Relaxed structures from a DFT study of the coincidence interface of tetragonal MoSi2(110) with N-terminated TiN(111)

They can include metastable forms and reference structures, such as a clean host or a free molecule. Learned potentials proposed many of the starting structures, and made any amorphous part.

A slab (Mo14N36Si28Ti27), relaxed in r2SCAN with the first 18 atoms held:
105
Lattice="9.0347 0 0 4.4959 7.8367 0 0 0 28.6481" pbc="T T F"
Ti 1.495 0.886 21.426
Ti 4.506 0.886 21.426
Ti 7.518 0.886 21.426
Ti 2.993 3.498 21.426
Ti 6.005 3.498 21.426
Ti 9.016 3.498 21.426
Ti 4.492 6.11 21.426
Ti 7.503 6.11 21.426
Ti 10.515 6.11 21.426
N 3.003 0.015 22.648
N 6.014 0.015 22.648
N 9.026 0.015 22.648
N 4.501 2.627 22.648
N 7.513 2.627 22.648
N 10.525 2.627 22.648
N 6 5.24 22.648
N 9.012 5.24 22.648
N 12.023 5.24 22.648
Si 7.812 0.102 7.32
Si 0.982 1.377 7.325
Si 5.539 4.02 7.319
Si 10.08 4.034 7.316
Si 3.226 5.299 7.333
Si 7.749 5.302 7.337
Si 3.294 0.106 7.366
Si 5.488 1.374 7.361
Mo 3.268 2.692 7.418
Mo 7.769 2.7 7.377
Mo 5.516 6.615 7.395
Mo 10.021 6.631 7.419
Si 6.66 2.051 9.545
Si 8.917 3.353 9.5
Mo 4.386 0.737 9.648
Mo 8.923 0.725 9.572
Si 2.153 2.056 9.597
Si 4.368 3.346 9.58
Mo 6.639 4.674 9.59
Mo 11.154 4.665 9.596
Si 4.391 5.972 9.556
Si 8.917 5.985 9.604
Si 6.63 7.268 9.581
Si 11.127 7.264 9.586
Mo 7.791 2.672 11.658
Si 7.819 0.091 11.816
Si 0.97 1.404 11.835
Si 5.529 1.407 11.848
Si 5.513 4.02 11.811
Si 10.036 3.975 11.839
Si 7.792 5.197 11.813
Si 3.248 5.326 11.823
Mo 5.486 6.629 11.809
Mo 3.255 2.74 11.861
Mo 10.026 6.581 11.913
Si 3.21 0.166 12.001
Si 6.921 2.201 13.786
Mo 7.668 6.361 14.038
Mo 4.631 0.883 14.135
Si 5.073 6.549 14.16
Si 2.905 3.363 14.28
Si 10.482 6.075 14.269
N 11.849 5.099 15.009
N 9.1 5.319 15.221
N 5.965 5.376 15.213
N 2.988 0.078 15.312
N 7.502 2.625 15.333
N 1.595 2.678 15.31
N 4.332 2.718 15.256
N 10.569 7.63 15.261
N 4.525 7.728 15.316
Ti 5.949 1.729 16.344
Ti 9.113 1.735 16.257
Ti 7.486 4.43 16.275
Ti 4.546 4.366 16.439
Ti 2.987 1.688 16.461
Ti 10.447 4.348 16.486
Ti 9.005 7.009 16.504
Ti 12.03 7.029 16.475
Ti 6.088 7.053 16.529
N 7.523 0.873 17.601
N 6.004 3.506 17.59
N 8.996 3.485 17.602
N 1.465 0.926 17.673
N 4.54 0.912 17.685
N 2.991 3.519 17.662
N 4.49 6.097 17.657
N 7.52 6.074 17.668
N 10.528 6.097 17.695
Ti 7.518 2.625 18.806
Ti 0.011 0.003 18.886
Ti 3.008 0.021 18.895
Ti 6.003 0.002 18.882
Ti 4.504 2.633 18.88
Ti 10.528 2.616 18.887
Ti 5.998 5.244 18.881
Ti 9.001 5.241 18.88
Ti 12.016 5.249 18.902
N 6.011 1.762 20.038
N 9.01 1.763 20.033
N 4.504 4.368 20.043
N 7.505 4.355 20.033
N 10.516 4.365 20.047
N 2.998 1.763 20.063
N 5.995 6.98 20.068
N 9.01 6.978 20.066
N 12.022 6.985 20.053

A slab (Mo14N36Si28Ti27), relaxed in r2SCAN with the first 18 atoms held:
105
Lattice="9.0347 0 0 4.4959 7.8367 0 0 0 28.6481" pbc="T T F"
Ti 1.495 0.886 21.426
Ti 4.506 0.886 21.426
Ti 7.518 0.886 21.426
Ti 2.993 3.498 21.426
Ti 6.005 3.498 21.426
Ti 9.016 3.498 21.426
Ti 4.492 6.11 21.426
Ti 7.503 6.11 21.426
Ti 10.515 6.11 21.426
N 3.003 0.015 22.648
N 6.014 0.015 22.648
N 9.026 0.015 22.648
N 4.501 2.627 22.648
N 7.513 2.627 22.648
N 10.525 2.627 22.648
N 6 5.24 22.648
N 9.012 5.24 22.648
N 12.023 5.24 22.648
Si 0.86 0.82 7.339
Si 5.376 0.829 7.357
Mo 3.154 2.156 7.427
Mo 7.664 2.164 7.427
Si 5.437 3.477 7.383
Si 9.955 3.484 7.359
Si 3.109 4.755 7.363
Si 7.635 4.753 7.402
Mo 5.402 6.052 7.443
Si 7.668 7.392 7.373
Si 12.198 7.391 7.352
Mo 9.901 6.079 7.451
Mo 4.27 0.199 9.639
Mo 8.804 0.187 9.604
Si 2.029 1.519 9.573
Si 6.561 1.503 9.565
Si 4.268 2.812 9.596
Si 8.79 2.798 9.591
Mo 11.046 4.125 9.624
Si 4.287 5.428 9.611
Si 6.509 6.71 9.623
Si 11.01 6.72 9.606
Mo 6.547 4.116 9.673
Si 8.788 5.431 9.655
Si 0.896 0.86 11.806
Si 5.439 0.889 11.763
Mo 7.698 2.059 11.804
Mo 3.124 2.211 11.816
Si 12.169 7.343 11.818
Si 5.421 3.477 11.886
Si 9.908 3.489 11.852
Si 3.121 4.783 11.862
Mo 5.352 6.106 11.879
Mo 9.921 6.109 11.912
Si 7.592 7.487 11.922
Si 7.63 4.572 12.128
Mo 7.596 6.163 14.045
Mo 4.409 0.625 14.051
Si 8.088 1.381 14.087
Si 2.905 2.731 14.142
Si 4.581 6.214 14.239
Si 10.498 6.073 14.277
N 12.07 5.455 15.031
N 8.88 0.043 15.069
N 4.366 2.581 15.206
N 9.155 5.277 15.228
N 5.865 5.393 15.239
N 10.494 7.699 15.215
N 2.94 0.027 15.314
N 7.573 2.483 15.332
N 1.623 2.658 15.315
Ti 7.5 4.33 16.231
Ti 5.941 1.755 16.316
Ti 4.511 4.324 16.416
Ti 9.14 1.802 16.476
Ti 10.493 4.332 16.456
Ti 6.068 7.037 16.463
Ti 8.969 6.983 16.499
Ti 11.974 7.047 16.505
Ti 2.983 1.67 16.558
N 7.513 0.889 17.65
N 6.011 3.492 17.563
N 9.011 3.513 17.615
N 4.478 6.127 17.625
N 7.485 6.068 17.639
N 1.477 0.874 17.715
N 4.54 0.88 17.684
N 3.007 3.519 17.657
N 10.524 6.112 17.684
Ti 7.508 2.628 18.823
Ti 5.987 5.225 18.85
Ti 2.988 0.035 18.907
Ti 5.996 0.014 18.897
Ti 9.04 0.015 18.904
Ti 1.512 2.62 18.89
Ti 4.509 2.628 18.866
Ti 9.014 5.225 18.852
Ti 12.016 5.24 18.891
N 6.016 1.765 20.04
N 9.011 1.762 20.044
N 4.503 4.368 20.039
N 7.5 4.367 20.033
N 12.02 6.98 20.05
N 3.005 1.756 20.078
N 10.516 4.375 20.054
N 5.991 6.968 20.058
N 9.009 6.975 20.058

A slab (Mo18N36Si36Ti27), relaxed in r2SCAN with the first 18 atoms held:
117
Lattice="9.0347 0 0 4.4959 7.8367 0 0 0 28.6481" pbc="T T F"
Ti 1.499 0.878 21.426
Ti 4.511 0.878 21.426
Ti 7.523 0.878 21.426
Ti 2.998 3.49 21.426
Ti 6.01 3.49 21.426
Ti 9.021 3.49 21.426
Ti 4.497 6.102 21.426
Ti 7.508 6.102 21.426
Ti 10.52 6.102 21.426
N 3.008 0.007 22.648
N 6.019 0.007 22.648
N 9.031 0.007 22.648
N 4.506 2.619 22.648
N 7.518 2.619 22.648
N 10.529 2.619 22.648
N 6.005 5.231 22.648
N 9.016 5.231 22.648
N 12.028 5.231 22.648
Si 5.779 2.482 5.191
Si 10.294 2.483 5.187
Si 3.451 3.752 5.187
Si 7.971 3.753 5.189
Si 8.026 6.402 5.175
Si 12.543 6.404 5.191
Si 5.701 7.672 5.189
Si 10.223 7.674 5.175
Mo 3.491 1.159 5.252
Mo 8.014 1.162 5.256
Mo 5.737 5.076 5.251
Mo 10.257 5.077 5.252
Si 2.377 0.518 7.417
Si 6.904 0.519 7.413
Si 4.604 1.804 7.416
Si 9.123 1.804 7.429
Mo 2.356 3.118 7.445
Si 4.626 4.433 7.414
Si 9.146 4.43 7.417
Si 6.848 5.719 7.402
Si 11.37 5.721 7.416
Mo 9.125 7.038 7.433
Mo 6.876 3.114 7.451
Mo 4.602 7.04 7.451
Mo 3.484 1.165 9.679
Mo 8.026 1.169 9.722
Si 5.75 2.473 9.711
Si 10.258 2.462 9.745
Si 3.46 3.757 9.714
Si 8.002 3.772 9.726
Mo 5.733 5.074 9.67
Mo 10.259 5.068 9.679
Si 7.993 6.383 9.652
Si 12.52 6.383 9.711
Si 5.733 7.69 9.726
Si 10.274 7.704 9.671
Mo 9.149 7.052 11.794
Mo 6.827 3.172 11.948
Si 4.604 4.42 11.891
Si 6.892 5.745 11.888
Mo 4.628 6.969 11.948
Si 2.462 0.432 11.971
Si 6.875 0.503 11.976
Si 4.62 1.777 11.95
Mo 2.376 3.129 11.975
Si 9.114 4.546 11.971
Si 11.354 5.748 11.95
Si 9.037 1.755 12.152
Mo 1.415 0.917 14.161
Mo 9.014 3.396 14.161
Si 9.129 7.041 14.21
Si 3.058 3.525 14.276
Si 6.052 3.505 14.277
Si 4.531 6.131 14.277
N 4.535 2.818 15.105
N 3.18 5.157 15.105
N 5.874 5.155 15.143
N 1.698 2.737 15.226
N 9.043 5.353 15.173
N 7.622 7.806 15.173
N 7.353 2.716 15.258
N 4.494 7.652 15.258
N 10.397 7.775 15.316
Ti 9.009 1.738 16.26
Ti 3.047 1.683 16.437
Ti 6.002 1.656 16.37
Ti 7.588 4.437 16.413
Ti 10.49 4.431 16.437
Ti 6.104 7 16.413
Ti 11.937 7.008 16.37
Ti 4.512 4.366 16.594
Ti 8.959 6.942 16.6
N 1.493 0.883 17.604
N 7.522 0.877 17.575
N 9.023 3.481 17.604
N 4.51 0.896 17.68
N 3.007 3.495 17.667
N 6.01 3.495 17.666
N 4.502 6.1 17.666
N 7.484 6.088 17.72
N 10.535 6.092 17.68
Ti 1.506 2.626 18.827
Ti 7.506 2.615 18.843
Ti 13.517 7.835 18.843
Ti 3.005 0.003 18.9
Ti 4.501 2.618 18.903
Ti 6.026 5.243 18.884
Ti 9.012 5.231 18.9
Ti 12.025 5.227 18.903
Ti 10.501 7.835 18.873
N 9.018 1.744 20.027
N 6.026 1.752 20.04
N 12.032 6.981 20.04
N 2.996 1.749 20.052
N 7.517 4.345 20.051
N 4.495 4.357 20.051
N 10.522 4.354 20.052
N 5.988 6.984 20.051
N 9.009 6.971 20.08

A slab (Mo18N36Si36Ti27), relaxed in r2SCAN with the first 18 atoms held:
117
Lattice="9.0347 0 0 4.4959 7.8367 0 0 0 28.6481" pbc="T T F"
Ti 1.503 0.871 21.426
Ti 4.515 0.871 21.426
Ti 7.527 0.871 21.426
Ti 3.002 3.483 21.426
Ti 6.014 3.483 21.426
Ti 9.025 3.483 21.426
Ti 4.501 6.095 21.426
Ti 7.512 6.095 21.426
Ti 10.524 6.095 21.426
N 0 0 22.648
N 3.012 0 22.648
N 6.023 0 22.648
N 1.499 2.612 22.648
N 4.51 2.612 22.648
N 7.522 2.612 22.648
N 2.997 5.224 22.648
N 6.009 5.224 22.648
N 9.02 5.224 22.648
Si 5.793 2.545 5.189
Si 10.307 2.547 5.186
Si 3.464 3.816 5.185
Si 7.985 3.817 5.187
Mo 5.751 5.139 5.25
Si 8.039 6.465 5.174
Si 12.556 6.466 5.189
Si 5.715 7.735 5.186
Si 10.236 7.737 5.173
Mo 3.504 1.223 5.251
Mo 8.027 1.225 5.254
Mo 10.27 5.141 5.253
Si 2.39 0.582 7.414
Si 6.918 0.582 7.409
Si 4.616 1.868 7.412
Si 9.136 1.868 7.426
Mo 2.369 3.181 7.445
Si 4.64 4.496 7.413
Si 9.16 4.494 7.417
Si 6.861 5.781 7.4
Si 11.382 5.784 7.416
Mo 9.137 7.102 7.433
Mo 6.89 3.177 7.451
Mo 4.616 7.103 7.45
Si 8.003 6.446 9.647
Mo 3.496 1.229 9.68
Mo 8.04 1.23 9.718
Si 5.766 2.535 9.703
Si 10.27 2.525 9.742
Si 3.472 3.821 9.713
Si 8.018 3.835 9.732
Mo 5.746 5.135 9.672
Mo 10.27 5.132 9.683
Si 12.532 6.442 9.71
Si 5.743 7.749 9.72
Si 10.286 7.767 9.667
Mo 9.161 7.132 11.792
Si 4.629 1.864 11.932
Mo 6.84 3.225 11.948
Si 4.615 4.483 11.893
Si 6.909 5.799 11.889
Si 2.454 0.49 11.952
Si 6.896 0.561 11.962
Mo 2.384 3.186 11.971
Si 9.132 4.623 12.008
Si 11.362 5.809 11.957
Mo 4.64 7.024 11.95
Si 9.053 1.817 12.131
Mo 1.387 0.936 14.14
Si 9.112 7.5 14.135
Mo 9.011 3.442 14.195
Si 3.065 3.538 14.276
Si 6.062 3.521 14.279
Si 4.531 6.141 14.276
N 4.543 2.829 15.1
N 3.184 5.164 15.109
N 5.878 5.167 15.146
N 3.146 0.042 15.154
N 1.707 2.74 15.219
N 7.359 2.715 15.26
N 9.036 5.228 15.265
N 4.488 7.657 15.257
N 10.399 7.831 15.304
Ti 9.017 1.73 16.266
Ti 6.008 1.695 16.41
Ti 6.117 7.019 16.387
Ti 11.936 7.015 16.364
Ti 3.062 1.706 16.467
Ti 7.561 4.414 16.452
Ti 10.514 4.405 16.457
Ti 8.988 6.824 16.512
Ti 4.516 4.368 16.595
N 1.502 0.879 17.601
N 7.528 0.874 17.582
N 9.03 3.466 17.617
N 4.515 0.88 17.671
N 3.014 3.492 17.679
N 6.016 3.49 17.68
N 4.51 6.108 17.66
N 7.491 6.094 17.707
N 10.539 6.089 17.671
Ti 1.525 2.61 18.84
Ti 13.524 7.832 18.844
Ti 4.51 2.639 18.913
Ti 7.505 2.604 18.86
Ti 6.034 5.239 18.88
Ti 9.022 5.231 18.9
Ti 12.021 5.223 18.896
Ti 7.514 7.833 18.884
Ti 10.5 7.833 18.864
N 6.031 1.741 20.044
N 9.025 1.737 20.031
N 5.996 6.982 20.045
N 12.037 6.977 20.036
N 3.002 1.739 20.052
N 7.522 4.343 20.056
N 4.502 4.354 20.056
N 10.527 4.351 20.057
N 9.015 6.965 20.073

A periodic cell (Mo26N36Si52Ti27), relaxed in r2SCAN with the first 30 atoms held:
141
Lattice="9.0347 0 0 4.4959 7.8367 0 1.022 0.5919 23.6454" pbc="T T T"
Mo 8.025 1.169 0.72
Si 8.025 3.959 0.834
Si 5.907 7.617 0.834
Si 5.777 2.443 0.905
Si 10.205 2.431 0.876
Si 12.508 6.421 0.905
Si 10.148 7.631 0.908
Mo 3.493 1.236 1.122
Mo 10.324 5.041 1.122
Mo 5.696 5.053 1.128
Si 3.514 3.789 1.269
Si 7.953 6.36 1.343
Ti 1.481 0.875 21.67
Ti 7.517 0.874 21.715
Ti 2.994 3.488 21.717
Ti 5.972 3.499 21.694
Ti 9.009 3.476 21.67
Ti 4.486 6.066 21.694
Ti 4.508 0.896 21.763
Ti 7.482 6.087 21.772
Ti 10.533 6.091 21.763
N 4.514 2.606 22.732
N 9.01 5.101 22.742
N 6.028 5.245 22.728
N 12.02 5.245 22.732
N 7.388 7.904 22.742
N 10.524 2.616 22.83
N 10.594 7.89 22.83
N 7.52 2.629 22.886
N 13.536 7.841 22.886
Si 6.912 0.524 3.236
Si 9.102 1.793 3.179
Si 2.356 0.536 3.289
Si 4.62 1.803 3.291
Mo 2.34 3.109 3.333
Mo 6.879 3.106 3.258
Si 4.633 4.437 3.342
Si 9.151 4.404 3.289
Si 11.377 5.736 3.291
Mo 4.596 7.047 3.258
Mo 9.144 7.05 3.33
Si 6.84 5.715 3.382
Mo 8.012 1.161 5.535
Si 5.769 2.472 5.537
Si 7.992 3.754 5.546
Si 12.528 6.401 5.537
Si 5.712 7.69 5.546
Mo 3.495 1.155 5.558
Si 10.268 2.468 5.558
Si 3.458 3.756 5.56
Mo 5.737 5.076 5.559
Mo 10.254 5.083 5.558
Si 8.017 6.397 5.567
Si 10.251 7.691 5.566
Si 2.372 0.516 7.821
Si 6.906 0.521 7.814
Si 4.608 1.808 7.816
Si 9.125 1.806 7.83
Mo 2.352 3.116 7.812
Mo 6.877 3.116 7.812
Si 4.617 4.428 7.824
Si 9.142 4.427 7.821
Si 6.854 5.723 7.812
Si 11.375 5.724 7.816
Mo 4.603 7.041 7.812
Mo 9.127 7.04 7.808
Si 7.998 6.386 10.042
Mo 3.484 1.166 10.064
Mo 8.024 1.168 10.105
Si 5.753 2.475 10.094
Si 10.26 2.463 10.131
Si 3.454 3.754 10.098
Si 7.997 3.77 10.108
Mo 5.732 5.073 10.053
Mo 10.259 5.068 10.064
Si 12.523 6.385 10.094
Si 5.728 7.687 10.108
Si 10.27 7.702 10.06
Mo 9.147 7.052 12.185
Si 4.617 1.777 12.336
Mo 6.824 3.173 12.331
Si 4.603 4.419 12.273
Si 6.888 5.743 12.277
Si 11.352 5.747 12.336
Mo 4.627 6.967 12.331
Si 2.461 0.432 12.355
Si 6.874 0.502 12.367
Mo 2.376 3.13 12.36
Si 9.113 4.547 12.355
Si 9.028 1.75 12.538
Mo 1.412 0.925 14.537
Mo 9.018 3.391 14.537
Si 9.119 7.035 14.607
Si 3.061 3.526 14.659
Si 6.053 3.504 14.66
Si 4.53 6.133 14.66
N 4.534 2.82 15.492
N 5.872 5.155 15.527
N 12.216 5.156 15.492
N 7.352 2.714 15.641
N 10.731 2.736 15.612
N 9.039 5.359 15.573
N 13.526 7.654 15.641
N 7.625 7.8 15.573
N 10.391 7.772 15.707
Ti 9.012 1.74 16.629
Ti 3.041 1.686 16.815
Ti 6.005 1.654 16.756
Ti 7.592 4.431 16.792
Ti 10.489 4.425 16.815
Ti 6.1 7.007 16.792
Ti 11.936 7.012 16.756
Ti 4.513 4.368 16.986
Ti 8.964 6.945 17.008
N 1.493 0.881 17.981
N 7.519 0.876 17.953
N 3.003 3.493 18.037
N 6.008 3.492 18.042
N 9.021 3.483 17.981
N 4.498 6.1 18.042
N 4.513 0.899 18.058
N 7.482 6.087 18.092
N 10.539 6.093 18.058
Ti 7.498 2.607 19.191
Ti 10.537 2.624 19.177
Ti 6.034 5.248 19.241
Ti 13.506 7.833 19.191
Ti 4.498 2.615 19.269
Ti 9.02 5.248 19.271
Ti 12.02 5.227 19.269
Ti 7.52 7.839 19.271
Ti 10.493 7.831 19.263
N 9.008 1.738 20.444
N 7.517 4.34 20.448
N 5.984 6.987 20.448
N 6.033 1.745 20.462
N 2.985 1.751 20.456
N 10.518 4.345 20.456
N 4.497 4.358 20.48
N 9.008 6.971 20.517
N 12.029 6.991 20.462

A slab (Mo26N36Si52Ti27), relaxed in r2SCAN with the first 30 atoms held:
141
Lattice="9.0347 0 0 4.4959 7.8367 0 0 0 35.8135" pbc="T T F"
Ti 1.481 0.875 12.678
Ti 7.517 0.874 12.723
Ti 2.994 3.488 12.725
Ti 5.972 3.499 12.702
Ti 9.009 3.476 12.678
Ti 4.486 6.066 12.702
Ti 4.508 0.895 12.771
Ti 7.482 6.087 12.779
Ti 10.533 6.091 12.771
N 2.892 0.067 13.75
N 4.514 2.606 13.74
N 9.011 5.101 13.75
N 6.029 5.245 13.736
N 12.02 5.245 13.74
N 6.098 0.053 13.838
N 10.524 2.616 13.838
N 0.006 0.004 13.894
N 7.52 2.629 13.894
Mo 9.047 1.76 15.373
Si 2.433 0.373 15.487
Si 2.192 3.023 15.529
Si 9.047 4.551 15.487
Si 6.674 0.386 15.561
Si 6.799 3.035 15.559
Si 4.495 7.013 15.559
Mo 4.515 1.828 15.775
Mo 6.718 5.645 15.781
Mo 11.346 5.633 15.775
Si 4.536 4.381 15.922
Si 8.975 6.952 15.996
N 2.998 0.001 6.828
N 6.01 0.002 6.832
N 9.019 0.001 6.829
N 4.497 2.613 6.831
N 7.507 2.613 6.829
N 10.519 2.613 6.826
N 5.995 5.226 6.829
N 9.006 5.226 6.828
N 12.018 5.226 6.831
Ti 2.991 1.741 7.568
Ti 6 1.741 7.575
Ti 9.013 1.741 7.561
Ti 4.49 4.354 7.574
Ti 7.501 4.354 7.569
Ti 10.512 4.354 7.568
Ti 5.988 6.966 7.569
Ti 8.999 6.966 7.574
Ti 12.009 6.964 7.575
N 1.497 0.873 9.114
N 4.506 0.868 9.115
N 7.514 0.873 9.119
N 2.989 3.485 9.109
N 6.004 3.486 9.107
N 9.016 3.49 9.114
N 4.491 6.099 9.107
N 7.51 6.103 9.11
N 10.508 6.103 9.115
Ti 3.013 0.009 10.226
Ti 6.018 0.006 10.248
Ti 9.022 0 10.22
Ti 4.509 2.617 10.237
Ti 7.507 2.616 10.22
Ti 10.535 2.623 10.205
Ti 6.01 5.234 10.226
Ti 9.02 5.236 10.226
Ti 12.028 5.235 10.237
N 7.512 4.358 11.448
N 5.997 6.974 11.448
N 2.994 1.747 11.451
N 6.014 1.745 11.465
N 9.014 1.741 11.456
N 4.495 4.357 11.476
N 10.519 4.354 11.451
N 9.011 6.972 11.481
N 12.02 6.974 11.465
Si 10.125 2.385 17.827
Si 3.378 1.129 17.942
Si 7.935 1.117 17.885
Si 5.642 2.396 17.943
Mo 7.9 3.699 17.913
Si 10.174 4.995 17.941
Si 12.4 6.328 17.944
Mo 5.619 7.639 17.913
Mo 3.365 3.703 17.991
Si 5.654 5.029 17.996
Si 7.862 6.307 18.037
Mo 10.166 7.641 17.983
Si 2.24 0.446 20.196
Si 6.774 0.445 20.217
Mo 4.517 1.746 20.214
Mo 9.034 1.753 20.191
Si 2.258 3.061 20.21
Si 6.79 3.065 20.184
Si 4.483 4.35 20.216
Si 9.014 4.348 20.196
Mo 6.76 5.67 20.218
Mo 11.276 5.676 20.213
Si 4.517 6.992 20.185
Si 9.038 6.989 20.225
Si 7.921 1.109 22.448
Si 3.397 1.108 22.473
Si 5.631 2.402 22.467
Si 10.151 2.399 22.473
Mo 3.38 3.711 22.473
Mo 7.896 3.711 22.461
Si 5.642 5.023 22.495
Si 10.167 5.024 22.468
Si 7.873 6.316 22.484
Si 12.402 6.317 22.459
Mo 5.628 7.631 22.466
Mo 10.147 7.63 22.474
Si 6.786 0.451 24.718
Mo 4.515 1.76 24.73
Mo 9.032 1.761 24.708
Si 6.769 3.065 24.732
Si 8.991 4.362 24.723
Mo 6.755 5.664 24.742
Mo 11.282 5.671 24.726
Si 4.51 6.981 24.729
Si 9.033 6.987 24.736
Si 2.26 0.429 24.757
Si 2.266 3.066 24.772
Si 4.496 4.36 24.778
Si 10.098 2.318 26.936
Mo 7.891 3.724 26.945
Si 10.132 5.067 26.877
Mo 5.642 7.611 26.931
Mo 10.185 7.63 26.918
Si 3.532 1.062 27.012
Si 7.914 1.101 27.007
Si 5.65 2.422 26.983
Mo 3.368 3.738 27.039
Si 12.434 6.332 26.986
Si 5.615 5.023 27.109
Si 7.897 6.353 27.089
Mo 9.874 3.779 28.928
Mo 2.273 1.639 28.958
Si 10.055 6.253 28.968
Si 7.709 5.016 29.179
Si 6.52 6.955 29.177
Si 3.278 3.839 29.494

A slab (Mo26N36Si52Ti27, net moment 1.1 μB), relaxed in r2SCAN with the first 30 atoms held:
141
Lattice="9.0347 0 0 4.4959 7.8367 0 0 0 35.8135" pbc="T T F"
Ti 1.481 0.875 12.678
Ti 7.517 0.874 12.723
Ti 2.994 3.488 12.725
Ti 5.972 3.499 12.702
Ti 9.009 3.476 12.678
Ti 4.486 6.066 12.702
Ti 4.508 0.895 12.771
Ti 7.482 6.087 12.779
Ti 10.533 6.091 12.771
N 2.892 0.067 13.75
N 4.514 2.606 13.74
N 9.011 5.101 13.75
N 6.029 5.245 13.736
N 12.02 5.245 13.74
N 6.098 0.053 13.838
N 10.524 2.616 13.838
N 0.006 0.004 13.894
N 7.52 2.629 13.894
Mo 9.047 1.76 15.373
Si 2.433 0.373 15.487
Si 2.192 3.023 15.529
Si 9.047 4.551 15.487
Si 6.674 0.386 15.561
Si 6.799 3.035 15.559
Si 4.495 7.013 15.559
Mo 4.515 1.828 15.775
Mo 6.718 5.645 15.781
Mo 11.346 5.633 15.775
Si 4.536 4.381 15.922
Si 8.975 6.952 15.996
N 2.998 0.001 6.828
N 6.01 0.002 6.832
N 9.019 0.001 6.829
N 4.496 2.613 6.831
N 7.506 2.613 6.829
N 10.519 2.613 6.826
N 5.995 5.226 6.829
N 9.006 5.226 6.828
N 12.017 5.226 6.831
Ti 2.991 1.741 7.568
Ti 6 1.741 7.575
Ti 9.013 1.741 7.561
Ti 4.49 4.354 7.574
Ti 7.501 4.354 7.569
Ti 10.512 4.354 7.568
Ti 5.988 6.966 7.569
Ti 8.999 6.966 7.574
Ti 12.009 6.965 7.575
N 1.497 0.873 9.114
N 4.506 0.868 9.115
N 7.514 0.873 9.119
N 2.989 3.485 9.109
N 6.004 3.487 9.107
N 9.016 3.49 9.114
N 4.491 6.099 9.107
N 7.51 6.103 9.11
N 10.508 6.103 9.115
Ti 3.013 0.009 10.226
Ti 6.018 0.006 10.248
Ti 9.022 0 10.22
Ti 4.509 2.618 10.237
Ti 7.507 2.616 10.219
Ti 10.535 2.623 10.205
Ti 6.01 5.234 10.226
Ti 9.02 5.236 10.226
Ti 12.028 5.235 10.237
N 7.512 4.358 11.448
N 5.997 6.974 11.448
N 2.994 1.747 11.451
N 6.014 1.745 11.465
N 9.014 1.741 11.456
N 4.495 4.357 11.476
N 10.519 4.354 11.451
N 9.011 6.973 11.481
N 12.02 6.974 11.466
Si 10.126 2.385 17.827
Si 3.379 1.129 17.942
Si 7.935 1.117 17.885
Si 5.642 2.396 17.944
Mo 7.901 3.699 17.913
Si 10.174 4.995 17.941
Si 12.4 6.328 17.944
Mo 5.619 7.639 17.913
Mo 3.365 3.703 17.991
Si 5.655 5.029 17.996
Si 7.862 6.308 18.037
Mo 10.166 7.642 17.983
Si 2.241 0.446 20.197
Si 6.775 0.445 20.218
Mo 4.518 1.746 20.214
Mo 9.035 1.753 20.191
Si 2.258 3.061 20.21
Si 6.791 3.064 20.185
Si 4.483 4.35 20.216
Si 9.014 4.348 20.196
Mo 6.76 5.67 20.217
Mo 11.277 5.676 20.213
Si 4.518 6.993 20.185
Si 9.038 6.989 20.225
Si 3.398 1.108 22.474
Si 7.922 1.109 22.451
Si 5.632 2.402 22.468
Si 10.152 2.399 22.473
Mo 3.38 3.711 22.472
Mo 7.897 3.711 22.46
Si 5.643 5.023 22.494
Si 10.168 5.024 22.468
Si 7.874 6.317 22.483
Si 12.403 6.317 22.459
Mo 5.63 7.63 22.466
Mo 10.148 7.631 22.474
Si 6.787 0.45 24.719
Mo 4.517 1.761 24.731
Mo 9.033 1.761 24.71
Si 6.77 3.066 24.734
Si 8.992 4.36 24.723
Mo 6.758 5.664 24.74
Mo 11.283 5.67 24.725
Si 4.512 6.982 24.727
Si 9.034 6.988 24.736
Si 2.261 0.432 24.758
Si 2.266 3.063 24.773
Si 4.497 4.361 24.776
Si 10.13 5.07 26.871
Mo 5.643 7.606 26.925
Mo 10.184 7.633 26.915
Si 3.523 1.068 27.025
Si 7.914 1.101 27.004
Si 10.107 2.299 26.953
Si 5.643 2.421 26.985
Mo 3.366 3.744 27.035
Mo 7.898 3.722 26.95
Si 12.432 6.337 26.986
Si 5.62 5.023 27.104
Si 7.897 6.361 27.085
Mo 9.867 3.788 28.923
Mo 2.297 1.672 29.012
Si 10.067 6.257 28.961
Si 7.704 5.036 29.176
Si 6.505 6.976 29.166
Si 3.258 3.929 29.48
